Relaxed structures: amorphous Mg0.6Nb0.4O1.16N0.29 on GaN

The learned potential PET-MAD made the insulator by melting and quenching. DFT then relaxed each cell, the stacks only partly.

A cell of the glass alone (Mg28N13Nb19O56), relaxed in r2SCAN:
116
Lattice="11.5027 0.0242 -0.1767 0.0242 11.2299 0.0778 -0.1767 0.0778 11.0459" pbc="T T T"
Mg 11.239 5.422 -0.131
Nb 8.521 7.737 -0.044
O 2.638 1.134 0.248
Nb 7.555 1.672 0.164
O 0.413 3.618 0.216
O 3.899 4.306 0.237
O 9.337 9.594 0.344
O 5.681 1.893 0.5
O 4.493 10.345 0.466
N 8.748 3.081 0.74
O 9.551 6.172 0.748
N 1.534 9.803 0.734
Nb 1.819 7.872 0.896
Mg 2.206 3.033 0.967
O 7.515 0.12 1.246
Mg 10.892 2.35 1.181
O 4.869 7.016 1.55
O 2.259 5.796 1.653
N 6.345 4.944 1.899
Nb 4.075 5.14 1.876
Mg 5.842 10.512 1.889
Mg 3.024 11.002 1.893
O 10.104 0.674 2.007
O 8.176 7.958 2.008
Nb 9.333 10.249 2.156
O 1.086 2.145 2.449
Nb 8.069 4.056 2.38
Nb 6.575 6.877 2.478
Mg 5.27 2.1 2.61
O 3.713 3.305 2.552
Mg 9.887 7.048 2.739
O 1.975 8.071 2.816
O 10.567 8.987 2.842
O 4.564 0.295 2.909
O 5.907 8.954 3.05
O 10.023 3.618 3.155
N 7.36 2.606 3.256
O 8.378 5.809 3.431
O 1.752 10.981 3.538
Mg 9.175 1.531 3.646
Mg 1.909 6.262 3.551
Mg 0.835 9.298 3.799
O 8.386 10.671 3.762
O 3.622 5.427 4.001
N 11.447 6.255 4.014
Nb 1.131 1.4 4.146
N 6.164 6.752 4.289
O 10.884 1.262 4.577
Mg 3.325 3.484 4.596
Nb 11.009 4.553 4.569
O 5.15 2.216 4.702
O 1.139 3.567 4.7
Mg 4.296 0.341 4.874
Nb 6.173 8.738 4.88
O 2.742 1.599 5.219
Nb 6.792 2.775 5.335
Nb 7.646 5.88 5.44
O 7.963 8.206 5.533
O 8.426 1.643 5.55
O 6.053 10.516 5.646
Mg 7.973 10.989 5.63
N 6.293 4.613 5.733
N 9.223 4.736 5.708
Mg 4.371 6.194 5.71
O 0.981 9.095 5.741
O 4.843 8.157 6.04
Mg 0.687 7.227 6.286
Mg 10.354 1.1 6.474
O 3.292 3.543 6.647
O 2.52 6.438 6.605
O 3.46 10.556 6.606
N 0.95 0.608 6.794
O 0.059 4.991 6.789
O 6.395 2.281 7.108
Nb 1.7 10.161 7.171
N 9.27 10.424 7.157
N 10.463 7.403 7.268
Mg 1.867 4.646 7.425
Nb 9.898 5.597 7.429
O 7.955 6.302 7.371
Nb 8.803 8.666 7.37
Nb 2.518 1.847 7.478
Mg 5.037 3.757 7.52
Mg 5.06 9.636 7.518
O 4.762 5.746 7.89
O 6.985 8.869 8.028
O 9.852 1.993 8.141
O 1.66 8.314 8.243
Mg 7.904 2.166 8.281
O 1.262 2.885 8.296
Nb 3.081 6.966 8.488
Mg 6.244 6.981 8.516
N 4.071 2.275 8.877
O 4.607 8.147 8.907
O 5.388 10.929 9.019
N 2.514 11.254 8.98
Mg 9.861 0.189 9.097
Mg 11.343 8.312 9.057
O 0.044 10.248 9.138
O 9.958 4.847 9.213
O 2.142 5.584 9.161
Mg 11.133 2.955 9.32
O 9.242 8.322 9.34
Mg 7.05 10.164 9.612
O 7.982 0.697 9.683
O 6.952 3.305 9.668
Nb 4.006 0.606 9.885
O 7.316 6.437 10.104
Mg 5.059 3.453 10.305
Mg 8.217 4.722 10.34
O 11.08 1.175 10.484
Nb 1.08 11.207 10.498
O 2.937 7.667 10.675
Mg 4.687 8.539 10.897
O 6.662 8.774 10.942
O 0.169 7.33 10.962

A cell of the glass alone (Mg28N13Nb19O56), relaxed in r2SCAN:
116
Lattice="11.2979 0.0468 -0.0499 0.0468 11.5709 -0.0186 -0.0499 -0.0186 11.625" pbc="T T T"
Mg 10.938 5.5 0.048
O 0.826 1.632 0.142
Nb 1.233 11.339 0.318
O 9.005 3.209 0.459
Mg 7.167 5.59 0.487
N 1.968 5.808 0.525
N 10.658 8.254 0.474
Nb 3.776 6.501 0.731
O 6.94 8.061 0.682
O 5.285 10.816 0.879
O 5.2 5.274 1.037
O 9.073 6.046 1.008
Nb 9.597 10.835 1.128
Mg 10.711 2.369 1.182
N 3.959 8.358 1.28
N 5.517 2.159 1.455
Mg 7.545 2.232 1.557
Nb 5.608 9.215 1.575
O 0.012 4.191 1.687
Mg 1.114 8.601 1.653
N 9.19 0.928 1.805
Mg 8.888 7.727 1.818
N 0.234 10.687 1.871
O 2.529 0.048 2.106
Mg 4.435 0.602 2.146
Mg 9.224 4.515 2.071
O 7.171 4.298 2.224
Nb 5.061 3.659 2.281
Nb 1.817 4.627 2.366
N 3.054 3.261 2.494
N 8.828 9.66 2.499
O 3.269 6.073 2.781
O 0.008 1.563 3.058
O 1.06 7.706 3.367
O 6.018 9.743 3.386
Nb 1.171 0.108 3.484
O 7.619 1.99 3.585
O 7.956 7.385 3.602
Nb 9.527 1.776 3.939
N 9.536 3.617 3.927
Mg 7.352 3.934 4.109
Nb 7.964 9.675 4.129
O 4.577 0.552 4.207
O 5.378 3.277 4.243
O 1.381 4.883 4.201
Nb 2.691 7.085 4.345
O 3.533 8.664 4.518
O 0.697 10.313 4.64
Mg 6.285 1.346 4.743
Mg 3.532 2.307 4.659
Mg 4.619 10.236 4.79
O 8.178 11.418 4.776
O 1.802 1.301 4.867
Mg 10.885 4.736 4.901
Mg 11.221 8.269 4.918
O 10.021 6.441 5.145
O 9.303 8.945 5.332
O 3.704 5.865 5.437
Nb 8.267 6.917 5.404
O 6.691 8.436 5.477
O 7.232 5.26 5.627
N 10.514 1.425 5.715
O 1.372 6.971 5.871
Mg 2.213 4.818 6.226
Mg 5.326 5.7 6.401
O 2.845 2.932 6.514
O 7.013 1.639 6.617
Nb 0.829 2.028 6.595
O 0.347 3.896 6.576
Mg 0.273 10.666 6.559
Mg 8.692 0.414 6.657
O 5.024 10.255 6.748
O 0.073 8.785 7.109
Mg 7.17 3.549 7.179
O 1.741 0.151 7.287
O 8.159 7.522 7.301
Nb 6.218 8.846 7.272
O 7.564 10.331 7.42
Mg 9.333 9.252 7.495
Mg 6.123 0.191 7.619
O 5.464 7.193 7.718
O 10.096 11.091 7.714
O 5.503 4.348 7.805
Nb 0.826 7.107 7.761
Mg 4.143 2.987 8.045
O 10.64 6.157 7.955
N 2.213 5.75 8.131
O 8.643 4.167 8.212
O 4.532 1.021 8.342
O 0.315 2.069 8.524
Mg 10.801 4.198 8.462
Nb 3.125 11.398 8.558
Mg 8.818 6.232 8.783
O 3.376 9.649 8.872
Mg 10.282 0.662 9.254
Mg 5.67 5.766 9.309
O 6.286 9.234 9.386
O 9.357 8.511 9.489
O 8.734 1.786 9.607
O 1.108 7.789 9.606
O 3.213 3.479 9.714
Nb 2.44 5.175 9.916
O 2.323 0.441 10.143
Mg 1.539 2.398 10.146
O 7.32 6.736 10.076
Nb 8.451 3.535 10.203
O 0.744 4.284 10.209
O 9.669 5.019 10.206
Mg 2.959 8.416 10.257
N 3.94 6.506 10.415
O 6.762 4.201 10.524
Nb 7.59 8.615 10.464
Nb 11.028 8.957 10.524
N 10.82 10.925 10.863
O 8.212 10.157 11.399
O 1.734 9.479 11.456

A cell of the glass alone (Mg28N13Nb19O56), relaxed in r2SCAN:
116
Lattice="11.5288 -0.0085 -0.3124 -0.0085 11.2533 0.08 -0.3124 0.08 11.5531" pbc="T T T"
O 5.363 0.751 -0.084
O 8.73 5.056 -0.112
O 10.979 7.595 0.121
O 1.136 9.894 0.108
O 2.049 1.718 0.184
Mg 5.055 3.777 0.29
O 11.319 3.782 0.32
O 6.023 9.179 0.413
O 3.281 4.642 0.469
O 5.948 5.725 0.544
O 6.868 3.017 0.686
Nb 6.938 7.643 0.746
O 3.553 10.412 0.921
Mg 9.453 1.969 1.088
Mg 9.782 10.235 1.125
O 8.205 0.398 1.172
Nb 3.731 6.341 1.155
O 8.589 8.56 1.159
O 10.982 0.719 1.322
Nb 3.356 0.937 1.277
Nb 6.522 1.253 1.304
Mg 7.767 4.548 1.607
O 4.535 2.411 1.736
Mg 1.861 9.771 1.981
Mg 4.892 9.491 2.118
Mg 0.381 7.266 2.153
O 5.236 7.482 2.179
O 9.18 3.405 2.329
Mg 10.842 4.331 2.307
O 2.164 6.488 2.282
O 7.634 6.589 2.399
Mg 9.314 7.575 2.715
O -0.051 9.146 2.652
O 5.659 11.205 2.684
N 2.221 0.469 2.762
O 10.69 6.213 2.894
Nb 0.486 1.027 3.235
O 6.785 1.956 3.239
O 4.385 5.121 3.198
O 3.258 9.074 3.203
Mg 5.184 3.206 3.451
O 6.844 4.47 3.513
Nb 6.028 6.165 3.538
N 0.586 2.903 3.642
Mg 2.616 5.465 3.957
O 6.896 9.421 3.985
Nb 6.966 0.214 4.228
Mg 8.364 3.242 4.168
Mg 11.265 9.285 4.29
N 11.291 0.081 4.432
O 8.705 1.288 4.576
O 9.553 8.194 4.606
O 4.018 2.475 4.832
O 10.107 4.281 4.914
Nb 3.127 8.605 5.005
Mg 10.438 6.22 5.116
O 1.129 5.189 5.21
N 6.401 6.971 5.184
O 3.32 6.758 5.252
Nb 0.258 3.474 5.436
Nb 7.713 8.439 5.49
N 5.911 0.667 5.696
N 1.404 8.763 5.655
O 8.174 10.5 5.713
Nb 9.962 0.44 5.868
O 7.724 3.842 6.135
O 4.313 9.232 6.321
Nb 4.204 1.619 6.406
N 10.745 2.092 6.457
Mg 1.664 6.69 6.474
O 2.781 0.425 6.632
O 8.736 6.822 6.591
O 1.562 3.09 6.884
O 10.659 10.065 6.864
Mg 1.13 10.351 7.031
Nb 7.51 5.39 7.159
O -0.112 6.564 7.209
Mg 5.301 7.871 7.315
N 7.092 8.944 7.283
Mg 8.878 2.861 7.441
Mg 10.281 8.064 7.404
O 4.267 3.228 7.463
Nb 6.94 11.046 7.456
N 8.413 0.889 7.679
N 5.64 5.893 7.764
Mg 3.785 10.324 7.854
O 5.154 0.425 8.077
Nb 0.496 2.577 8.424
Nb 4.187 4.908 8.354
N 2.794 6.411 8.363
O 2.13 9.626 8.572
O 10.341 3.282 8.684
N 8.09 4.718 8.763
Mg 0.567 5.87 8.964
O 4.553 8.87 9.125
O 9.578 8.308 9.242
Mg 7.682 8.757 9.216
O 0.611 0.995 9.296
O 1.304 3.973 9.495
Nb 2.794 8.036 9.454
O 7.113 10.564 9.531
O 0.744 7.819 9.647
Mg 8.675 0.515 9.735
O 10.589 5.597 9.83
O 4.91 4.377 9.958
Mg 6.673 5.331 10.253
Nb 9.694 4.058 10.432
Nb 11.142 8.91 10.411
Mg 5.35 10.477 10.395
O 7.214 7.319 10.485
Mg 9.218 6.805 10.564
O 9.108 2.205 10.681
O 9.994 10.579 10.69
Mg 0.143 0.589 11.24
N 3.047 7.577 11.341
Mg 1.368 3.736 11.467

A cell of the glass alone (Mg28N13Nb19O56), relaxed in r2SCAN:
116
Lattice="11.6256 -0.0374 -0.0442 -0.0374 11.0037 -0.6596 -0.0442 -0.6596 11.9242" pbc="T T T"
O 0.417 5.109 -0.3
Nb 1.939 6.123 -0.063
O 4.078 7.099 -0.052
O 4.073 1.509 0.124
O 3.201 4.672 0.096
O 2.571 9.781 0.139
Mg 6.817 9.293 0.172
N 7.851 2.829 0.67
Mg 5.637 2.489 0.845
O 10.709 2.964 0.825
Mg 2.479 0.804 0.983
Nb 9.135 4.154 1.021
O 7.746 -0.043 1.133
O 5.822 5.383 1.056
O 1.495 7.241 1.344
Mg 5.04 7.089 1.857
O 6.634 8.338 1.871
O 0.959 1.587 2.024
Nb 2.42 9.429 1.976
Nb 0.352 3.473 2.42
O 8.247 4.995 2.449
O 1.852 4.605 2.45
O 10.781 4.947 2.486
O 0.628 9.735 2.617
O 5.125 2.877 2.725
O 3.739 8.328 2.7
Mg 6.423 4.448 2.85
Mg 0.71 6.355 2.932
Mg 3.733 4.297 3.12
N 2.872 0.168 3.245
O 5.02 5.905 3.535
Nb 7.102 9.045 3.576
O 8.812 9.744 3.602
O 5.917 10.591 3.597
Mg 9.325 5.967 3.796
Mg 10.744 9.253 3.784
Nb 0.862 0.789 3.874
Mg 4.632 1.132 4.007
O 10.899 7.219 4.043
N 0.243 2.783 4.139
O 1.88 7.032 4.411
O 10.856 0.276 4.609
N 7.711 7.317 4.599
Mg 3.65 7.8 4.623
O 3.144 3.556 4.796
O 6.664 4.436 4.897
O 5.562 8.471 4.876
Nb 6.082 6.359 5.208
O 1.708 1.265 5.535
O 9.341 5.012 5.527
Mg 9.057 0.412 5.585
Nb 1.543 3.349 5.6
O 0.207 9.183 5.635
O 0.654 5.066 5.71
Nb 0.541 7.356 5.707
Nb 5.555 10.246 5.85
N 7.309 10.554 5.885
O 3.303 9.276 6.015
O 4.438 0.855 6.191
O 8.495 2.258 6.247
O 4.465 6.647 6.173
Nb 7.514 3.864 6.573
Mg 8.6 7.208 6.598
Mg 2.569 0.054 6.813
O 11.269 2.853 6.93
Nb 10.601 4.76 6.901
O 7.016 5.942 6.974
N 10.693 6.832 7.035
Mg 11.331 10.165 7.157
Mg 4.25 2.459 7.367
O 2.382 3.231 7.359
O 1.73 7.275 7.378
O 9.857 0.295 7.507
N 6.079 3.354 7.629
Nb 3.608 8.293 7.724
N 5.46 9.553 7.829
N 9.1 4.126 8.069
O 8.117 8.493 8.065
O 1.257 0.31 8.24
Nb 9.539 2.159 8.164
Mg 5.53 5.268 8.323
Mg 8.207 -0.475 8.45
Mg 0.927 2.204 8.376
O 0.245 5.003 8.563
Mg 2.2 4.679 8.825
N 4.86 7.148 8.799
Nb 0.158 7.207 8.853
N 11.459 8.972 8.91
O 8.013 1.544 9.019
Nb 6.288 8.308 9.096
N 2.992 9.252 9.138
N 4.116 1.416 9.206
Mg 1.376 10.421 9.328
Mg 6.181 2.134 9.454
O 4.029 4.547 9.509
O 10.767 2.409 9.6
Mg 9.42 8.592 9.662
O 1.76 3.051 9.927
O 10.21 6.634 9.871
Mg 10.65 4.558 10.046
O 6.531 5.341 10.149
O 1.762 6.491 10.212
Mg 4.629 -0.366 10.403
O 9.152 -0.467 10.458
Mg 8.318 6.024 10.489
O 7.763 7.872 10.591
Nb 3.338 2.194 10.664
Mg 3.544 7.996 10.722
O 5.379 9.003 10.711
O 6.429 0.456 10.78
O 5.312 2.898 11.11
O 1.653 0.906 11.23
Mg 0.32 2.343 11.215
Nb 5.074 4.844 11.233
O 9.16 4.562 11.42
Nb 8.026 0.415 11.684

A cell of the glass alone (Mg28N13Nb19O56), relaxed in r2SCAN:
116
Lattice="11.355 0.1925 -0.0674 0.1925 10.8578 -0.0404 -0.0674 -0.0404 11.5053" pbc="T T T"
Mg 8.048 4.354 0.111
O 10.754 7.242 0.062
O 4.499 6.838 0.217
Mg 7.59 9.488 0.233
Mg 0.304 2.265 0.257
O 10.038 4.674 0.339
O 3.644 4.26 0.481
O 1.468 0.554 0.56
O 9.271 10.546 0.636
Nb 5.241 5.31 1.054
N 7.625 2.47 1.214
O 1.742 6.422 1.181
Nb 0.212 5.208 1.283
O 8.005 8.003 1.397
O 3.878 9.312 1.442
Nb 5.871 1.756 1.481
O 1.314 8.935 1.539
O 7.053 5.294 1.573
O 6.683 10.79 1.553
Nb 9.035 1.224 1.714
O 1.154 3.618 1.727
O 10.62 2.127 1.822
Nb 2.458 10.627 1.951
Mg 3.162 7.462 2.14
Mg 3.15 3.462 2.211
O 3.309 1.401 2.291
O 5.287 3.428 2.356
Mg 5.374 9.859 2.765
O 10.882 5.899 2.859
N 4.437 5.958 2.859
Nb 8.387 8.092 3.141
Mg 0.593 2.306 3.341
Mg 7.055 4.403 3.295
N 0.879 0.055 3.444
N 9.065 0.706 3.612
O 5.466 1.019 3.592
N 10.184 8.737 3.601
O 7.04 9.224 3.803
O 3.734 10.215 3.876
O 8.161 6.424 3.986
Mg 0.427 7.225 3.962
O 2.343 7.824 3.986
O 2.443 2.947 4.091
Mg 7.15 0.258 4.235
O 8.616 3.607 4.191
Nb 10.828 10.465 4.168
Nb 3.718 1.488 4.486
Mg 9.791 5.251 4.554
Nb 4.645 5.9 4.767
O 11.142 3.066 5.049
O 6.206 4.806 5.095
Nb 2.477 9.351 5.171
Nb 9.226 2.303 5.432
O 0.207 5.834 5.398
Mg 1.567 4.249 5.491
N 5.361 7.51 5.555
O 0.616 9.187 5.665
O 7.431 1.227 5.846
O 4.634 2.446 5.763
O 3.327 5.135 5.797
Mg 7.305 6.446 5.83
N 2.58 0.597 5.888
O 10.456 0.672 5.935
Mg 6.466 3.07 6.331
O 9.099 5.941 6.483
Mg 0.766 1.651 6.702
N 3.274 8.915 6.836
N 8.696 3.055 7.03
O 7.469 8.99 7.138
O 1.836 3.304 7.194
Nb 11.003 6.501 7.151
Nb 5.464 8.336 7.295
Mg 3.843 3.544 7.436
Mg 11.062 10.117 7.378
Mg 7.28 0.103 7.491
Nb 3.201 0.041 7.666
N 5.327 10.304 7.735
O 1.384 6.386 7.798
O 6.786 6.783 7.816
N 10.29 8.176 7.823
O 5.781 3.965 7.966
O 1.216 0.022 8.09
Mg 8.562 4.834 8.086
O 11.079 2.565 8.236
O 9.268 0.256 8.354
O 10.704 5.063 8.414
Mg 2.651 7.65 8.385
Nb 8.481 7.944 8.506
O 3.906 1.664 8.587
O 4.555 7.449 8.801
Nb 9.432 2.112 8.864
Nb 1.223 3.815 9.047
Mg 5.527 5.656 9.027
O 6.829 1.151 9.121
O 3.158 4.498 9.234
O 8.593 6.311 9.461
Mg 6.41 3.04 9.611
O 8.354 3.526 9.694
O 3.464 10.281 9.743
Nb 5.193 0.31 9.791
O 8.414 9.089 9.938
Mg 1.423 0.26 10.064
N 1.532 2.41 10.154
Mg 10.28 5.788 10.234
Mg 9.809 10.475 10.279
O 2.283 7.663 10.355
O 0.262 9.568 10.357
Mg 3.515 2.901 10.485
O 10.094 1.585 10.58
O 0.836 5.034 10.617
O 5.858 9.615 10.649
O 6.027 4.661 10.742
Mg 4.149 8.573 10.819
Mg 2.7 5.717 10.952
N 5.054 1.708 11.18
Nb 0.773 8.137 11.442

A cell of the glass alone (Mg28N13Nb19O56), relaxed in r2SCAN:
116
Lattice="11.645 0.0949 -0.0038 0.0949 11.5375 0.0624 -0.0038 0.0624 11.307" pbc="T T T"
O 6.558 4.02 0.161
O 7.518 9.272 0.21
O 11.162 4.354 0.33
O 9.98 1.641 0.446
Nb 4.653 3.633 0.526
Mg 3.912 7.316 0.539
O 2.149 0.207 0.628
O 2.613 4.161 0.595
O 0.648 6.563 0.579
Mg 8.042 2.709 0.719
Mg 10.275 6.188 0.793
N 4.906 1.836 0.908
O 8.251 5.849 1.005
O 5.788 7.418 1.311
O 3.194 9.106 1.272
Mg 0.195 10.243 1.598
Mg 1.648 7.798 1.707
N 7.693 0.904 1.807
O 9.874 10.323 2.031
Nb 9.678 0.631 2.124
Mg 6.96 8.975 2.051
Nb 5.871 0.741 2.201
O 3.072 6.55 2.21
Nb 1.893 1.024 2.257
O 4.679 4.353 2.407
O 5.615 10.388 2.392
N 0.145 0.459 2.599
Mg 2.629 4.679 2.625
O 8.512 3.655 2.658
O 9.965 6.602 2.769
O 2.069 2.8 2.916
Mg 3.77 9.926 2.894
Nb 8.361 5.554 2.986
Mg 4.881 6.344 3.036
N 0.498 8.806 3.012
Mg 10.006 8.595 3.288
O 3.003 0.101 3.487
O 6.834 6.484 3.519
O 8.073 9.077 3.701
O 5.581 1.576 3.791
N 9.548 1.021 4.059
Mg 4.6 3.29 4.127
N 11.13 3.823 4.267
Nb 9.526 3.061 4.434
O 3.056 8.954 4.426
Mg 8.32 10.89 4.588
Mg 11.487 0.243 4.695
O 2.935 4.407 4.72
Nb 1.226 8.507 4.661
O 8.89 5.219 4.782
O 1.273 6.478 4.801
Mg 1.285 3.105 4.94
Mg 10.894 5.922 4.866
Mg 7.185 7.844 5.004
O 4.467 6.722 5.07
O 10.602 7.964 5.12
O 6.266 3.602 5.226
Mg 2.894 0.495 5.451
O 6.902 0.344 5.715
O 1.083 1.26 5.671
O 4.14 2.051 5.845
Nb 2.939 6.007 5.795
O 0.591 9.968 5.751
Nb 5.947 1.984 6.209
Mg 4.266 8.77 6.219
O 9.044 3.114 6.253
Mg 7.573 4.649 6.288
O 6.326 9.071 6.297
N 9.133 10.019 6.432
O 7.263 6.575 6.567
O 2.446 7.782 6.783
O 10.86 6.242 6.927
N 3.542 10.621 6.921
O 0.742 3.681 6.959
Nb 10.276 8.506 6.958
Nb 7.64 10.789 7.355
O 3.106 5.222 7.526
Mg 1.644 9.608 7.489
Mg 0.645 1.698 7.61
N 6.755 3.279 7.726
Nb 6.655 7.74 7.93
O 4.846 7.585 7.992
O 8.385 0.652 8.092
N 5.513 0.944 8.136
O 2.562 1.639 8.144
Mg 9.073 2.58 8.103
Nb 11.525 4.979 8.082
O 9.011 7.901 8.193
O 11.644 8.814 8.185
Nb 3.598 0.08 8.392
Mg 2.917 3.497 8.543
Mg 3.073 6.95 8.57
N 7.12 9.582 8.804
O 10.758 1.658 8.856
O 10.071 4.228 8.909
O 1.955 10.719 9.123
Nb 6.167 2.396 9.215
O 0.87 6.115 9.323
O 1.125 3.655 9.601
O 4.475 3.27 9.796
N 7.055 7.026 9.792
Mg 9.399 0.644 9.885
O 9.702 10.282 10.035
O 7.855 2.094 10.138
Mg 0.266 7.941 10.104
Nb 8.716 8.791 10.117
N 2.785 8.081 10.177
O 4.32 10.71 10.157
Mg 11.001 2.853 10.367
Mg 6.021 9.968 10.43
O 10.022 7.596 10.728
Nb 2.527 9.803 10.778
Nb 1.128 4.988 11.032
O 4.691 5.744 10.996
Nb 6.532 6.178 11.324
O 0.708 9.405 11.352
